Relaxed structures: Fm-3m Cu(111) on C2/c Y2GeO5(20-1)

22 cells of Cu(111) on 2 of Y2GeO5(20-1), with [2-31] along [010]; the film is strained by +3.7% and −2.2% in the plane and −0.2% along its normal. The learned potential PET-MAD placed the film on the substrate, for up to three pairs of terminations. DFT then relaxed up to 6 Å on each side of the interface, with the rest of the substrate held and the rest of the film rigid, and the same atoms of each slab alone.

The interface (Cu132Ge20O100Y40), relaxed in r2SCAN+rVV10:
292
Lattice="6.8037 0 0 0 18.0887 0 0 0 43.2" pbc="T T F"
O 0.301 5.425 6.847
O 3.703 14.469 6.847
O 6.477 1.491 7.57
O 3.075 10.535 7.57
Y 1.761 0.901 7.941
O 6.332 7.994 7.938
Y 5.163 9.945 7.941
O 2.93 17.039 7.938
O 1.775 3.167 7.984
Ge 0.658 6.602 8.038
O 5.177 12.211 7.984
Ge 4.06 15.646 8.038
Y 6.46 3.691 8.097
Y 3.058 12.735 8.097
O 4.326 4.53 8.4
O 0.924 13.574 8.4
O 2.235 7.182 8.613
O 5.637 16.227 8.613
O 3.589 1.698 8.981
Ge 3.144 3.412 9.038
O 0.187 10.742 8.981
Ge 6.546 12.457 9.038
Y 4.579 6.673 9.093
Y 1.177 15.717 9.093
Y 5.419 0.47 9.159
Y 2.018 9.514 9.159
O 6.78 5.779 9.501
O 3.378 14.824 9.501
O 4.217 8.91 9.554
O 0.815 17.954 9.554
O 5.957 2.582 10.068
O 2.555 11.627 10.068
O 2.55 3.971 10.578
O 5.952 13.016 10.578
O 4.052 6.583 11.137
O 0.65 15.627 11.137
Y 1.677 5.991 11.299
Y 5.079 15.036 11.299
O 2.001 8.642 11.433
O 5.403 17.686 11.433
Ge 6.177 2.994 11.729
Ge 2.775 12.038 11.729
Y 4.265 8.83 11.766
Y 0.863 17.874 11.766
O 2.874 0.806 11.933
O 6.276 9.851 11.933
O 0.079 4.545 12.106
O 3.481 13.589 12.106
O 0.49 1.869 12.443
O 0.011 7.137 12.385
O 3.892 10.913 12.443
O 3.413 16.181 12.385
Y 2.511 2.922 12.602
Ge 0.647 8.757 12.593
Y 5.913 11.966 12.602
Ge 4.049 17.801 12.593
O 4.769 3.102 12.799
O 1.368 12.147 12.799
Y 5.051 5.701 12.922
Y 1.649 14.745 12.922
O 2.731 5.162 13.141
O 6.133 14.207 13.141
O 4.457 7.795 13.725
O 1.055 16.839 13.725
O 4.457 0.207 14.204
O 1.055 9.251 14.204
O 2.731 2.84 14.788
O 6.133 11.884 14.788
Y 5.051 2.301 15.007
Y 1.649 11.345 15.007
O 4.769 4.9 15.13
O 1.368 13.944 15.13
Y 2.511 5.08 15.327
Ge 4.049 8.29 15.336
Y 5.913 14.124 15.327
Ge 0.647 17.334 15.336
O 0.011 0.865 15.544
O 0.49 6.133 15.487
O 3.413 9.909 15.544
O 3.892 15.177 15.487
O 6.792 3.41 16.018
O 3.39 12.454 16.018
O 2.912 7.186 16.075
O 6.314 16.23 16.075
Ge 6.157 5.029 16.226
Y 0.891 8.239 16.235
Ge 2.755 14.074 16.226
Y 4.293 17.283 16.235
O 5.436 8.419 16.432
O 2.034 17.464 16.432
Y 1.752 1.973 16.554
Y 5.154 11.018 16.554
O 4.072 1.435 16.773
O 0.671 10.479 16.773
O 2.347 4.068 17.358
O 5.749 13.112 17.358
O 5.749 5.524 17.836
O 2.347 14.568 17.836
O 0.671 8.157 18.421
O 4.072 17.201 18.421
Y 5.154 7.618 18.64
Y 1.752 16.663 18.64
O 2.034 1.172 18.763
O 5.436 10.217 18.763
Y 4.293 1.353 18.959
Ge 2.755 4.562 18.969
Y 0.891 10.397 18.959
Ge 6.157 13.607 18.969
O 6.314 2.406 19.119
O 2.912 11.45 19.119
O 3.397 6.179 19.167
O 6.796 15.223 19.171
O 3.402 8.742 19.599
O 3.901 3.467 19.701
O 0.478 12.507 19.731
O 0.024 17.776 19.667
Ge 0.653 1.31 19.872
Y 5.929 4.502 19.862
Ge 4.05 10.347 19.855
Y 2.512 13.549 19.868
O 4.757 13.741 20.031
O 1.379 4.693 20.068
Y 1.664 7.3 20.17
Y 5.049 16.342 20.172
O 6.133 6.752 20.416
O 2.685 15.802 20.435
O 4.409 0.322 20.946
O 1.023 9.355 20.944
O 4.486 10.859 21.448
O 1.041 1.824 21.478
O 6.207 4.467 22.06
O 2.822 13.492 22.053
Y 5.134 12.938 22.23
Y 1.676 3.914 22.312
O 4.782 15.469 22.312
O 1.39 6.452 22.401
Y 5.88 6.669 22.539
Ge 4.05 0.813 22.574
O 3.922 7.854 22.569
Ge 0.707 9.844 22.581
Y 2.438 15.69 22.564
O 3.334 2.418 22.788
O 6.782 11.437 22.8
O 0.448 16.843 22.903
O 0.294 14.156 23.001
O 3.674 5.156 23.073
O 2.905 17.776 23.237
Ge 2.86 6.703 23.334
O 6.367 8.728 23.267
O 2.204 10.175 23.421
Ge 6.155 15.601 23.407
O 5.517 1.13 23.467
Y 4.405 9.924 23.517
Y 0.924 0.863 23.558
Y 5.186 3.409 23.683
Y 1.848 12.432 23.682
O 0.613 3.033 24.04
O 4.132 12.118 24.009
O 2.68 7.15 24.998
O 5.447 15.488 24.992
Cu 4.454 12.579 25.989
Cu 0.254 2.832 26.103
Cu 3.764 15.161 26.162
Cu 5.152 1.215 26.27
Cu 2.695 2.003 26.304
Cu 2.066 4.438 26.344
Cu 6.289 5.273 26.254
Cu 3.949 6.04 26.261
Cu 1.24 6.905 26.305
Cu 5.713 7.763 26.287
Cu 3.264 8.63 26.296
Cu 0.72 9.426 26.33
Cu 0.177 11.842 26.334
Cu 2.005 13.518 26.349
Cu 6.431 14.237 26.268
Cu 1.443 15.99 26.301
Cu 5.767 16.916 26.331
Cu 3.231 17.675 26.263
Cu 0.844 0.358 26.414
Cu 4.5 3.633 26.417
Cu 5.121 10.183 26.402
Cu 2.592 11.01 26.381
Cu 4.875 14.12 28.204
Cu 6.133 0.138 28.34
Cu 3.685 0.969 28.315
Cu 1.185 1.834 28.32
Cu 5.58 2.605 28.317
Cu 0.561 4.27 28.28
Cu 2.426 5.914 28.312
Cu 6.739 6.724 28.318
Cu 4.264 7.543 28.33
Cu 1.79 8.361 28.322
Cu 5.47 11.705 28.295
Cu 3.069 12.479 28.312
Cu 0.546 13.317 28.345
Cu 2.448 14.95 28.322
Cu 6.756 15.76 28.32
Cu 4.274 16.587 28.285
Cu 3.034 3.44 28.372
Cu 4.878 5.1 28.357
Cu 6.136 9.176 28.374
Cu 3.643 9.989 28.359
Cu 1.169 10.834 28.37
Cu 1.83 17.399 28.37
Cu 5.919 4.062 30.35
Cu 0.965 5.702 30.347
Cu 3.452 13.923 30.345
Cu 5.292 15.563 30.336
Cu 2.208 0.78 30.351
Cu 6.539 1.58 30.367
Cu 4.077 2.412 30.351
Cu 1.573 3.247 30.374
Cu 3.434 4.885 30.378
Cu 5.303 6.53 30.367
Cu 2.818 7.348 30.368
Cu 0.352 8.167 30.377
Cu 4.677 8.988 30.377
Cu 2.194 9.811 30.381
Cu 6.513 10.657 30.356
Cu 4.054 11.454 30.364
Cu 1.587 12.289 30.352
Cu 5.897 13.12 30.357
Cu 0.977 14.751 30.359
Cu 2.84 16.386 30.372
Cu 0.353 17.21 30.37
Cu 4.676 18.031 30.364
Cu 0.757 0.575 32.405
Cu 5.087 1.397 32.405
Cu 2.613 2.219 32.405
Cu 0.139 3.042 32.405
Cu 4.469 3.864 32.405
Cu 1.995 4.686 32.405
Cu 6.324 5.508 32.405
Cu 3.85 6.33 32.405
Cu 1.376 7.153 32.405
Cu 5.706 7.975 32.405
Cu 3.232 8.797 32.405
Cu 0.757 9.619 32.405
Cu 5.087 10.441 32.405
Cu 2.613 11.264 32.405
Cu 0.139 12.086 32.405
Cu 4.469 12.908 32.405
Cu 1.995 13.73 32.405
Cu 6.324 14.553 32.405
Cu 3.85 15.375 32.405
Cu 1.376 16.197 32.405
Cu 5.706 17.019 32.405
Cu 3.232 17.841 32.405
Cu 6.107 0.368 34.43
Cu 3.633 1.19 34.43
Cu 1.159 2.012 34.43
Cu 5.489 2.834 34.43
Cu 3.015 3.657 34.43
Cu 0.541 4.479 34.43
Cu 4.87 5.301 34.43
Cu 2.396 6.123 34.43
Cu 6.726 6.946 34.43
Cu 4.252 7.768 34.43
Cu 1.778 8.59 34.43
Cu 6.107 9.412 34.43
Cu 3.633 10.235 34.43
Cu 1.159 11.057 34.43
Cu 5.489 11.879 34.43
Cu 3.015 12.701 34.43
Cu 0.541 13.523 34.43
Cu 4.87 14.345 34.43
Cu 2.396 15.168 34.43
Cu 6.726 15.99 34.43
Cu 4.252 16.812 34.43
Cu 1.778 17.634 34.43
Cu 4.654 0.159 36.446
Cu 2.18 0.981 36.446
Cu 6.51 1.804 36.446
Cu 4.036 2.626 36.446
Cu 1.562 3.448 36.446
Cu 5.891 4.27 36.446
Cu 3.417 5.092 36.446
Cu 0.943 5.915 36.446
Cu 5.273 6.737 36.446
Cu 2.799 7.559 36.446
Cu 0.325 8.381 36.446
Cu 4.654 9.204 36.446
Cu 2.18 10.026 36.446
Cu 6.51 10.848 36.446
Cu 4.036 11.67 36.446
Cu 1.562 12.492 36.446
Cu 5.891 13.315 36.446
Cu 3.417 14.137 36.446
Cu 0.943 14.959 36.446
Cu 5.273 15.781 36.446
Cu 2.799 16.604 36.446
Cu 0.325 17.426 36.446

The strained slab of Fm-3m Cu(111) alone (Cu132), relaxed in r2SCAN+rVV10:
132
Lattice="6.8037 0 0 0 18.0887 0 0 0 24" pbc="T T F"
Cu 0.779 0.363 6.916
Cu 5.109 1.185 6.915
Cu 2.634 2.008 6.915
Cu 0.161 2.83 6.915
Cu 4.49 3.651 6.916
Cu 2.016 4.474 6.915
Cu 6.344 5.297 6.915
Cu 3.872 6.117 6.916
Cu 1.397 6.941 6.916
Cu 5.727 7.764 6.915
Cu 3.254 8.585 6.916
Cu 0.779 9.408 6.916
Cu 5.109 10.23 6.916
Cu 2.635 11.051 6.916
Cu 0.161 11.874 6.916
Cu 4.49 12.696 6.916
Cu 2.016 13.519 6.915
Cu 6.346 14.34 6.916
Cu 3.872 15.164 6.916
Cu 1.397 15.985 6.916
Cu 5.728 16.808 6.915
Cu 3.252 17.63 6.916
Cu 6.132 0.157 8.937
Cu 3.658 0.979 8.937
Cu 1.184 1.801 8.937
Cu 5.514 2.623 8.937
Cu 3.04 3.446 8.937
Cu 0.565 4.268 8.936
Cu 4.896 5.089 8.938
Cu 2.421 5.912 8.937
Cu 6.751 6.734 8.937
Cu 4.277 7.556 8.937
Cu 1.803 8.378 8.937
Cu 6.132 9.201 8.937
Cu 3.658 10.023 8.937
Cu 1.184 10.845 8.937
Cu 5.514 11.668 8.937
Cu 3.039 12.489 8.937
Cu 0.565 13.312 8.937
Cu 4.895 14.134 8.937
Cu 2.422 14.956 8.937
Cu 6.751 15.779 8.937
Cu 4.277 16.601 8.937
Cu 1.803 17.423 8.937
Cu 2.205 0.775 10.97
Cu 6.535 1.597 10.97
Cu 4.06 2.42 10.97
Cu 1.587 3.243 10.97
Cu 5.917 4.064 10.97
Cu 3.442 4.887 10.97
Cu 0.968 5.709 10.97
Cu 5.298 6.531 10.97
Cu 2.823 7.353 10.97
Cu 0.349 8.175 10.97
Cu 4.679 8.997 10.97
Cu 2.205 9.82 10.97
Cu 6.535 10.642 10.97
Cu 4.06 11.464 10.97
Cu 1.586 12.286 10.97
Cu 5.916 13.108 10.97
Cu 3.442 13.931 10.97
Cu 0.968 14.753 10.97
Cu 5.298 15.575 10.97
Cu 2.824 16.398 10.97
Cu 0.349 17.22 10.97
Cu 4.679 18.042 10.97
Cu 0.759 0.573 13.01
Cu 5.089 1.395 13.01
Cu 2.615 2.218 13.01
Cu 0.141 3.04 13.01
Cu 4.471 3.862 13.01
Cu 1.996 4.684 13.01
Cu 6.326 5.507 13.01
Cu 3.852 6.329 13.01
Cu 1.378 7.151 13.01
Cu 5.708 7.973 13.01
Cu 3.233 8.795 13.01
Cu 0.759 9.618 13.01
Cu 5.089 10.44 13.01
Cu 2.615 11.262 13.01
Cu 0.141 12.084 13.01
Cu 4.471 12.906 13.01
Cu 1.996 13.729 13.01
Cu 6.326 14.551 13.01
Cu 3.852 15.373 13.01
Cu 1.378 16.195 13.01
Cu 5.708 17.017 13.01
Cu 3.233 17.84 13.01
Cu 6.109 0.366 15.035
Cu 3.635 1.188 15.035
Cu 1.161 2.011 15.035
Cu 5.491 2.833 15.035
Cu 3.017 3.655 15.035
Cu 0.543 4.477 15.035
Cu 4.872 5.3 15.035
Cu 2.398 6.122 15.035
Cu 6.728 6.944 15.035
Cu 4.254 7.766 15.035
Cu 1.78 8.588 15.035
Cu 6.109 9.411 15.035
Cu 3.635 10.233 15.035
Cu 1.161 11.055 15.035
Cu 5.491 11.877 15.035
Cu 3.017 12.7 15.035
Cu 0.543 13.522 15.035
Cu 4.872 14.344 15.035
Cu 2.398 15.166 15.035
Cu 6.728 15.988 15.035
Cu 4.254 16.811 15.035
Cu 1.78 17.633 15.035
Cu 4.656 0.158 17.05
Cu 2.182 0.98 17.05
Cu 6.512 1.802 17.05
Cu 4.038 2.624 17.05
Cu 1.563 3.446 17.05
Cu 5.893 4.269 17.05
Cu 3.419 5.091 17.05
Cu 0.945 5.913 17.05
Cu 5.275 6.735 17.05
Cu 2.801 7.558 17.05
Cu 0.327 8.38 17.05
Cu 4.656 9.202 17.05
Cu 2.182 10.024 17.05
Cu 6.512 10.846 17.05
Cu 4.038 11.669 17.05
Cu 1.563 12.491 17.05
Cu 5.893 13.313 17.05
Cu 3.419 14.135 17.05
Cu 0.945 14.957 17.05
Cu 5.275 15.78 17.05
Cu 2.801 16.602 17.05
Cu 0.327 17.424 17.05
